Relaxed crystal structures

YGaO2 (P-3m1), relaxed in r2SCAN:
{"group": "P-3m1", "cell": {"a": 3.614, "c": 11.694}, "sites": [["Y", "2d", "1/3", "2/3", 0.1275], ["Ga", "2c", 0, 0, 0.3945], ["O", "2c", 0, 0, 0.2421], ["O", "2d", "1/3", "2/3", 0.9275]]}

YGaO2 (P21/m), relaxed in r2SCAN:
{"group": "P2_1/m", "cell": {"a": 6.246, "b": 3.808, "c": 5.57, "beta": 109.56}, "sites": [["Y", "2e", 0.2579, 0.25, 0.5073], ["Ga", "2e", 0.8819, 0.25, -0.0007], ["O", "2e", 0.8376, 0.25, 0.3234], ["O", "2e", 0.6282, 0.25, 0.6972]]}

YGaO2 (R-3m), relaxed in r2SCAN:
{"group": "R-3m", "cell": {"a": 3.696, "c": 31.302}, "sites": [["Y", "6c", 0, 0, 0.3797], ["Ga", "6c", 0, 0, 0.1451], ["O", "6c", 0, 0, 0.0883], ["O", "6c", 0, 0, 0.3065]]}

YGaO2 (P3m1), relaxed in r2SCAN:
{"group": "P3m1", "cell": {"a": 3.618, "c": 90.683}, "sites": [["Y", "1b", "1/3", "2/3", 0.0161], ["Y", "1b", "1/3", "2/3", 0.0813], ["Y", "1b", "1/3", "2/3", 0.1465], ["Y", "1b", "1/3", "2/3", 0.2117], ["Y", "1b", "1/3", "2/3", 0.2769], ["Y", "1b", "1/3", "2/3", 0.3421], ["Y", "1c", "2/3", "1/3", 0.0489], ["Y", "1c", "2/3", "1/3", 0.1141], ["Y", "1c", "2/3", "1/3", 0.1793], ["Y", "1c", "2/3", "1/3", 0.2445], ["Y", "1c", "2/3", "1/3", 0.3097], ["Y", "1c", "2/3", "1/3", 0.3749], ["Y", "1a", 0, 0, 0.4554], ["Y", "1a", 0, 0, 0.5168], ["Y", "1a", 0, 0, 0.5782], ["Y", "1a", 0, 0, 0.6397], ["Y", "1a", 0, 0, 0.7011], ["Y", "1a", 0, 0, 0.7625], ["Ga", "1a", 0, 0, 0.4093], ["Ga", "1b", "1/3", "2/3", 0.423], ["Ga", "1c", "2/3", "1/3", 0.4856], ["Ga", "1b", "1/3", "2/3", 0.5472], ["Ga", "1c", "2/3", "1/3", 0.6088], ["Ga", "1b", "1/3", "2/3", 0.6704], ["Ga", "1c", "2/3", "1/3", 0.7321], ["Ga", "1b", "1/3", "2/3", 0.7951], ["Ga", "1a", 0, 0, 0.8118], ["Ga", "1c", "2/3", "1/3", 0.8309], ["Ga", "1b", "1/3", "2/3", 0.8501], ["Ga", "1a", 0, 0, 0.8688], ["Ga", "1c", "2/3", "1/3", 0.8877], ["Ga", "1b", "1/3", "2/3", 0.9066], ["Ga", "1a", 0, 0, 0.9252], ["Ga", "1c", "2/3", "1/3", 0.9446], ["Ga", "1b", "1/3", "2/3", 0.9638], ["Ga", "1a", 0, 0, 0.9817], ["O", "1c", "2/3", "1/3", 0.0232], ["O", "1c", "2/3", "1/3", 0.0883], ["O", "1c", "2/3", "1/3", 0.1535], ["O", "1c", "2/3", "1/3", 0.2187], ["O", "1c", "2/3", "1/3", 0.2838], ["O", "1c", "2/3", "1/3", 0.3491], ["O", "1b", "1/3", "2/3", 0.042], ["O", "1b", "1/3", "2/3", 0.1072], ["O", "1b", "1/3", "2/3", 0.1724], ["O", "1b", "1/3", "2/3", 0.2376], ["O", "1b", "1/3", "2/3", 0.3028], ["O", "1b", "1/3", "2/3", 0.3679], ["O", "1a", 0, 0, 0.0013], ["O", "1a", 0, 0, 0.0652], ["O", "1a", 0, 0, 0.1304], ["O", "1a", 0, 0, 0.1955], ["O", "1a", 0, 0, 0.2607], ["O", "1a", 0, 0, 0.3259], ["O", "1a", 0, 0, 0.3897], ["O", "1b", "1/3", "2/3", 0.4438], ["O", "1c", "2/3", "1/3", 0.5059], ["O", "1b", "1/3", "2/3", 0.5676], ["O", "1c", "2/3", "1/3", 0.6292], ["O", "1b", "1/3", "2/3", 0.6909], ["O", "1c", "2/3", "1/3", 0.7525], ["O", "1c", "2/3", "1/3", 0.465], ["O", "1b", "1/3", "2/3", 0.5268], ["O", "1c", "2/3", "1/3", 0.5884], ["O", "1b", "1/3", "2/3", 0.65], ["O", "1c", "2/3", "1/3", 0.7117], ["O", "1b", "1/3", "2/3", 0.7738], ["O", "1a", 0, 0, 0.4848], ["O", "1a", 0, 0, 0.5468], ["O", "1a", 0, 0, 0.6087], ["O", "1a", 0, 0, 0.6706], ["O", "1a", 0, 0, 0.7325]]}

YGaO2 (R-3m), relaxed in r2SCAN:
{"group": "R-3m", "cell": {"a": 3.44, "c": 18.244}, "sites": [["Y", "3b", 0, 0, 0.5], ["Ga", "3a", 0, 0, 0], ["O", "6c", 0, 0, 0.2284]]}

YGaO2 (P21/m), relaxed in r2SCAN:
{"group": "P2_1/m", "cell": {"a": 6.307, "b": 3.696, "c": 11.193, "beta": 108.94}, "sites": [["Ga", "2e", 0.9496, 0.75, 0.0679], ["Ga", "2e", 0.5905, 0.25, 0.0755], ["O", "2e", 0.0891, 0.75, 0.2353], ["O", "2e", 0.603, 0.25, 0.2369], ["Y", "2e", 0.8379, 0.75, 0.3641], ["Y", "2e", 0.3362, 0.25, 0.3591], ["O", "2e", 0.5322, 0.75, 0.4192], ["O", "2e", 0.039, 0.25, 0.4211]]}

YGaO2 (P31m), relaxed in r2SCAN:
{"group": "P31m", "cell": {"a": 6.331, "c": 30.536}, "sites": [["Y", "3c", 0.3337, 0, 0.0473], ["Y", "3c", 0.6668, 0, 0.1435], ["Y", "3c", 0.3334, 0, 0.2389], ["Y", "3c", 0.6668, 0, 0.3351], ["Y", "1a", 0, 0, 0.5752], ["Y", "2b", "1/3", "2/3", 0.5712], ["Y", "1a", 0, 0, 0.7609], ["Y", "2b", "1/3", "2/3", 0.7488], ["Ga", "1a", 0, 0, 0.4364], ["Ga", "2b", "1/3", "2/3", 0.4374], ["Ga", "3c", 0.3303, 0, 0.4772], ["Ga", "3c", 0.6715, 0, 0.662], ["Ga", "3c", 0.3594, 0, 0.8476], ["Ga", "3c", 0.6852, 0, 0.8947], ["Ga", "1a", 0, 0, 0.9466], ["Ga", "2b", "1/3", "2/3", 0.945], ["O", "1a", 0, 0, 0.0048], ["O", "2b", "1/3", "2/3", 0.0038], ["O", "3c", 0.6667, 0, 0.068], ["O", "3c", 0.3334, 0, 0.1238], ["O", "1a", 0, 0, 0.1917], ["O", "2b", "1/3", "2/3", 0.1917], ["O", "3c", 0.6668, 0, 0.2594], ["O", "3c", 0.3336, 0, 0.3151], ["O", "1a", 0, 0, 0.3783], ["O", "2b", "1/3", "2/3", 0.3792], ["O", "3c", 0.3276, 0, 0.5391], ["O", "3c", 0.6567, 0, 0.6012], ["O", "1a", 0, 0, 0.6543], ["O", "2b", "1/3", "2/3", 0.664], ["O", "3c", 0.6853, 0, 0.7222], ["O", "3c", 0.3475, 0, 0.7841]]}

Y2Ga11O4 (R-3m), relaxed in r2SCAN:
{"group": "R-3m", "cell": {"a": 3.598, "c": 79.615}, "sites": [["Y", "6c", 0, 0, 0.3522], ["O", "6c", 0, 0, 0.3227], ["O", "6c", 0, 0, 0.0358], ["Ga", "6c", 0, 0, 0.0582], ["Ga", "6c", 0, 0, 0.2546], ["Ga", "6c", 0, 0, 0.4342], ["Ga", "6c", 0, 0, 0.1231], ["Ga", "6c", 0, 0, 0.1885], ["Ga", "3b", 0, 0, 0.5]]}

YGaO2 (R-3m), relaxed in r2SCAN+rVV10:
{"group": "R-3m", "cell": {"a": 3.684, "c": 31.223}, "sites": [["Y", "6c", 0, 0, 0.3798], ["Ga", "6c", 0, 0, 0.1451], ["O", "6c", 0, 0, 0.0882], ["O", "6c", 0, 0, 0.3065]]}

YGaO2 (Pmmn), relaxed in r2SCAN:
{"group": "Pmmn", "origin": 2, "cell": {"a": 3.491, "b": 4.161, "c": 9.775}, "sites": [["Y", "2a", 0.25, 0.25, 0.1131], ["Ga", "2b", 0.25, 0.75, 0.5521], ["O", "2b", 0.25, 0.75, 0.0376], ["O", "2b", 0.25, 0.75, 0.7344]]}

YGaO2 (P21/m), relaxed in r2SCAN:
{"group": "P2_1/m", "cell": {"a": 6.107, "b": 3.501, "c": 21.612, "beta": 94.71}, "sites": [["Y", "2e", 0.0899, 0.25, 0.2021], ["Y", "2e", 0.2518, 0.25, 0.482], ["Y", "2e", 0.3835, 0.25, 0.7661], ["Y", "2e", 0.815, 0.25, 0.3768], ["Ga", "2e", 0.0719, 0.25, 0.0419], ["Ga", "2e", 0.2239, 0.25, 0.9221], ["Ga", "2e", 0.4622, 0.25, 0.087], ["Ga", "2e", 0.702, 0.25, 0.6569], ["O", "2e", 0.008, 0.25, 0.5599], ["O", "2e", 0.1138, 0.25, 0.8338], ["O", "2e", 0.2127, 0.25, 0.371], ["O", "2e", 0.4005, 0.25, 0.6536], ["O", "2e", 0.4477, 0.25, 0.1763], ["O", "2e", 0.6177, 0.25, 0.4638], ["O", "2e", 0.7528, 0.25, 0.7411], ["O", "2e", 0.8253, 0.25, 0.2714]]}

Y3GaO6 (P21/m), relaxed in r2SCAN:
{"group": "P2_1/m", "cell": {"a": 6.146, "b": 3.476, "c": 12.19, "beta": 86.38}, "sites": [["Y", "2e", 0.2606, 0.75, 0.0291], ["Y", "2e", 0.3797, 0.25, 0.2826], ["Y", "2e", 0.7618, 0.25, 0.4675], ["Ga", "2e", 0.882, 0.75, 0.2197], ["O", "2e", 0.4466, 0.25, 0.0959], ["O", "2e", 0.8762, 0.75, 0.0707], ["O", "2e", 0.7803, 0.25, 0.2708], ["O", "2e", 0.1797, 0.75, 0.2276], ["O", "2e", 0.5215, 0.75, 0.3945], ["O", "2e", 0.1361, 0.25, 0.4358]]}
